Relaxed structures: amorphous SiO2/HfO2 with an oxide layer of 50% B and 50% Ba

Each slab has the added oxide between SiO2 below and HfO2 above. Learned potentials melted, quenched and relaxed it. DFT then relaxed only its middle, for up to 12 steps.

A slab (B4Ba4Hf24O106Si24), relaxed in r2SCAN:
162
Lattice="10.5 0 0 0 10.5 0 0 0 29" pbc="T T F"
O 4.651 5.591 5.236
O 7.371 4.934 5.264
O 1.428 1.684 5.511
O 9.384 2.866 5.506
O 2.756 3.813 5.472
O 6.246 7.569 5.451
O 9.777 0.232 5.776
Si 6.162 5.963 5.753
O 4.251 1.66 5.938
Si 10.389 1.69 6.08
O 6.855 2.518 6.116
Si 8.045 3.649 6.092
Si 3.29 5.213 6.055
O 2.093 6.323 6.067
O 6.211 10.37 6.077
Si 2.782 2.344 6.16
O 8.3 8.687 6.224
O 0.492 8.458 6.414
Si 6.706 8.83 6.397
Si 5.757 1.38 6.551
Si 9.676 9.382 6.659
Si 1.117 7.121 7.106
O 6.214 5.723 7.359
O 8.59 4.231 7.532
O 3.717 4.89 7.585
O 10.267 6.33 7.591
O 10.495 1.789 7.711
O 2.528 2.356 7.779
O 6.161 8.542 7.894
O 5.701 1.542 8.164
O 9.468 9.701 8.23
O 0.676 4.146 8.396
Si 9.78 4.975 8.358
Si 5.046 5.304 8.39
O 2.06 7.514 8.377
Si 1.121 2.605 8.553
O 5.519 4.039 9.286
O 4.881 6.614 9.334
Si 5.857 7.956 9.381
Si 5.678 2.405 9.504
O 9.266 5.358 9.807
O 0.969 9.47 9.848
Si 9.886 9.826 9.775
Si 1.695 8.015 9.897
O 9.415 0.777 10.232
O 7.087 2.109 10.184
O 1.179 2.416 10.172
O 7.14 7.422 10.221
O 5.153 9.128 10.236
O 4.426 2.051 10.417
O 0.715 6.925 10.531
O 9.162 8.857 10.831
O 2.949 8.024 10.896
Si 8.412 1.766 11.01
O 9.262 3.115 11.113
Si 10.195 5.821 11.051
Si 0.356 2.986 11.525
Si 8.126 7.814 11.456
Si 4.058 9.078 11.46
O 3.292 10.485 11.638
O 0.605 4.642 11.695
Si 4.038 1.415 11.897
Ba 4.556 4.737 11.994
O 9.051 6.543 11.985
O 5.45 0.881 12.506
O 8.026 1.174 12.467
O 3.341 2.608 12.658
O 7.374 8.437 12.739
O 4.719 8.47 12.797
O 0.446 2.182 12.865
O 6.459 3.281 13.04
Si 6.638 1.705 13.234
O 6.082 6.233 13.188
Si 6.034 7.791 13.508
Ba 8.179 5.002 14.148
Ba 9.702 0.343 14.651
O 6.788 1.2 14.76
Ba 2.024 2.82 14.895
O 0.077 6.169 14.875
O 1.642 0.175 14.959
O 6.159 8.083 15.087
O 3.87 0.974 15.178
B 2.93 10.416 15.288
B 10.467 7.215 15.539
O 3.412 9.249 15.802
Hf 5.402 1.759 16.146
O 7.687 3.332 16.06
O 10.235 8.329 16.122
O 10.09 3.006 16.195
O 4.308 3.427 16.221
O 6.961 6.188 16.332
B 6.184 7.318 16.273
B 8.842 2.945 16.686
O 5.431 7.796 17.334
O 9.515 0.115 17.516
O 5.133 0.297 17.523
Hf 7.106 4.507 17.732
O 2.072 7.936 17.724
Hf 3.783 9.133 17.746
O 1.976 2.735 17.75
O 1.967 5.195 17.799
O 9.125 5.306 17.77
O 2.092 10.485 17.846
Hf 0.494 9.258 17.932
O 5.29 5.271 17.999
O 6.017 2.694 18.073
O 8.698 2.782 18.084
Hf 3.673 3.975 18.106
Hf 0.3 3.919 18.18
Hf 9.158 1.075 19.226
O 0.07 7.737 19.206
Hf 5.446 1.193 19.331
Hf 2.075 1.35 19.308
Hf 2.047 6.609 19.274
Hf 5.549 6.755 19.326
O 7.348 7.654 19.287
Hf 8.958 6.545 19.377
O 3.852 7.784 19.42
O 0.26 2.423 19.531
O 3.799 2.493 19.486
O 7.3 0.39 19.727
O 7.296 5.094 19.724
O 0.307 5.208 19.802
O 3.625 5.249 19.817
O 0.31 10.38 19.762
O 3.818 10.445 19.756
O 2.03 1.132 21.44
O 5.524 1.13 21.434
O 9.033 1.134 21.432
O 2.03 6.381 21.436
O 5.528 6.381 21.436
O 9.031 6.384 21.434
O 2.028 3.859 21.63
O 5.525 3.86 21.625
O 9.027 3.862 21.627
O 2.031 9.107 21.628
O 5.526 9.11 21.632
O 9.03 9.114 21.628
Hf 0.277 4.978 21.919
Hf 3.777 4.979 21.921
Hf 7.277 4.979 21.919
Hf 0.281 10.23 21.921
Hf 3.778 10.228 21.925
Hf 7.278 10.227 21.919
Hf 2.028 2.394 23.021
Hf 5.526 2.393 23.015
Hf 9.028 2.392 23.014
Hf 2.028 7.643 23.019
Hf 5.528 7.642 23.02
Hf 9.029 7.645 23.016
O 0.278 1.104 23.391
O 3.779 1.105 23.394
O 7.279 1.103 23.385
O 0.275 3.545 23.445
O 3.778 3.546 23.447
O 7.275 3.543 23.441
O 0.279 6.355 23.388
O 3.778 6.354 23.391
O 7.279 6.354 23.388
O 0.279 8.797 23.445
O 7.278 8.795 23.445
O 3.777 8.795 23.452

A slab (B4Ba4Hf24O106Si24), relaxed in r2SCAN:
162
Lattice="10.5 0 0 0 10.5 0 0 0 29" pbc="T T F"
O 0.847 8.879 5.135
O 0.932 1.259 5.35
O 0.265 6.257 5.462
O 2.784 7.264 5.477
Si 1.23 7.497 5.905
Si 0.783 10.255 5.986
O 1.045 3.868 6.055
O 8.918 4.305 6.124
O 5.348 8.243 6.087
O 4.71 5.647 6.215
Si 4.135 7.156 6.334
Si 10.377 4.962 6.368
Si 1.398 2.364 6.479
O 9.794 10.191 6.582
O 8.168 1.87 6.705
O 2.973 2.084 6.781
O 4.761 0.127 6.871
O 6.418 3.913 6.902
O 2.071 10.156 7.004
Si 7.937 3.423 7.079
O 7.31 9.97 7.087
Si 5.804 9.42 7.155
Si 8.584 0.428 7.329
Si 3.33 0.616 7.41
Si 5.347 4.935 7.53
O 1.03 7.616 7.534
O 0.608 2.029 7.86
O 10.328 5.417 7.931
O 3.703 7.353 7.893
O 4.253 4.157 8.44
O 5.888 6.121 8.552
O 8.192 3.64 8.652
Si 0.256 6.779 8.699
O 5.713 8.797 8.659
O 9.165 0.664 8.851
Si 4.938 7.411 8.949
O 3.46 0.611 9.018
Si 10.447 1.556 9.235
O 9.499 7.364 9.55
O 1.353 6.316 9.818
O 1.06 0.689 9.979
Si 4.173 3.705 10.025
O 2.793 2.837 10.127
O 10.124 2.835 10.159
Si 8.689 3.579 10.185
Si 2.567 1.228 10.251
O 4.372 7.668 10.404
O 5.312 2.709 10.666
O 8.774 5.088 10.745
O 4.167 5.147 10.774
Si 9.038 6.659 10.964
O 7.801 2.658 11.163
Si 1.34 6.038 11.405
Si 4.149 6.575 11.549
O 7.805 7.426 11.617
O 1.429 4.479 11.813
O 2.612 0.885 11.867
Si 6.378 2.474 11.911
O 10.409 6.699 11.941
O 2.609 6.822 12.085
O 5.331 6.808 12.588
O 6.325 1.049 12.741
B 1.622 1.333 12.757
O 3.861 3.731 12.8
O 0.44 0.675 13.025
O 6.178 3.643 13.037
Si 6.83 7.397 12.984
Si 2.282 3.969 13.122
O 6.682 8.986 13.434
O 1.895 2.442 13.569
B 4.969 3.976 13.584
Si 6.999 0.036 13.921
O 8.64 0.203 13.946
Ba 0.452 8.667 13.883
O 7.417 6.428 14.066
O 2.048 5.098 14.208
Si 9.907 1.203 14.377
O 9.565 2.72 14.425
O 4.806 4.387 14.845
O 3.993 7.328 15.149
O 2.633 9.331 15.081
Ba 9.54 5.188 15.198
O 6.372 0.315 15.428
Ba 3.682 1.158 15.356
B 2.861 8.049 15.399
O 9.15 7.953 15.505
O 0.182 0.467 15.638
Hf 3.354 5.453 15.797
O 1.749 7.235 15.881
Ba 6.377 7.358 16.34
B 9.108 8.783 16.516
O 2.189 4.048 16.561
O 7.999 9.454 17.01
O 7.671 5.226 17.218
O 4.789 5.128 17.334
Hf 6.518 0.438 17.393
O 5.143 2.093 17.421
O 7.683 2.221 17.404
O 10.179 8.937 17.438
O 5.071 9.508 17.352
O 10.32 5.646 17.559
Hf 0.798 0.363 17.662
O 2.57 1.229 17.776
O 10.462 2.233 17.786
Hf 6.413 3.811 17.837
O 3.323 7.244 17.846
Hf 1.228 7.373 17.953
Hf 1.073 3.999 18.174
O 1.98 9.256 18.518
O 7.777 7.397 18.917
Hf 3.975 8.951 18.932
Hf 8.827 5.652 18.995
O 1.829 5.791 19.012
O 7.641 0.311 19.135
Hf 3.897 2.076 19.062
Hf 8.877 2.142 19.101
Hf 3.813 5.588 19.126
Hf 8.802 9.05 19.174
O 2.622 3.581 19.321
O 7.701 3.876 19.382
O 4.85 0.317 19.545
O 10.234 0.301 19.458
O 5.109 3.813 19.524
O 10.133 3.891 19.649
O 10.267 7.437 19.573
O 4.937 7.284 19.65
O 3.796 2.081 21.233
O 9.043 2.079 21.23
O 3.791 5.573 21.236
O 9.041 5.573 21.237
O 3.795 9.072 21.237
O 9.043 9.07 21.235
O 1.069 2.076 21.43
O 6.32 2.074 21.425
O 1.067 5.575 21.439
O 6.318 5.573 21.433
O 1.069 9.072 21.433
O 6.319 9.073 21.43
Hf 5.207 0.324 21.719
Hf 10.457 0.324 21.717
Hf 5.203 3.823 21.718
Hf 10.454 3.824 21.722
Hf 5.204 7.322 21.72
Hf 10.454 7.324 21.726
Hf 2.541 2.075 22.817
Hf 7.791 2.075 22.814
Hf 2.54 5.573 22.822
Hf 7.789 5.572 22.82
Hf 2.54 9.072 22.821
Hf 7.789 9.072 22.818
O 1.394 0.325 23.244
O 3.834 0.326 23.189
O 6.644 0.326 23.243
O 9.083 0.326 23.184
O 1.391 3.822 23.249
O 3.832 3.823 23.192
O 6.641 3.822 23.243
O 9.083 3.823 23.194
O 3.831 7.323 23.19
O 6.641 7.324 23.246
O 9.081 7.324 23.196
O 1.391 7.326 23.253
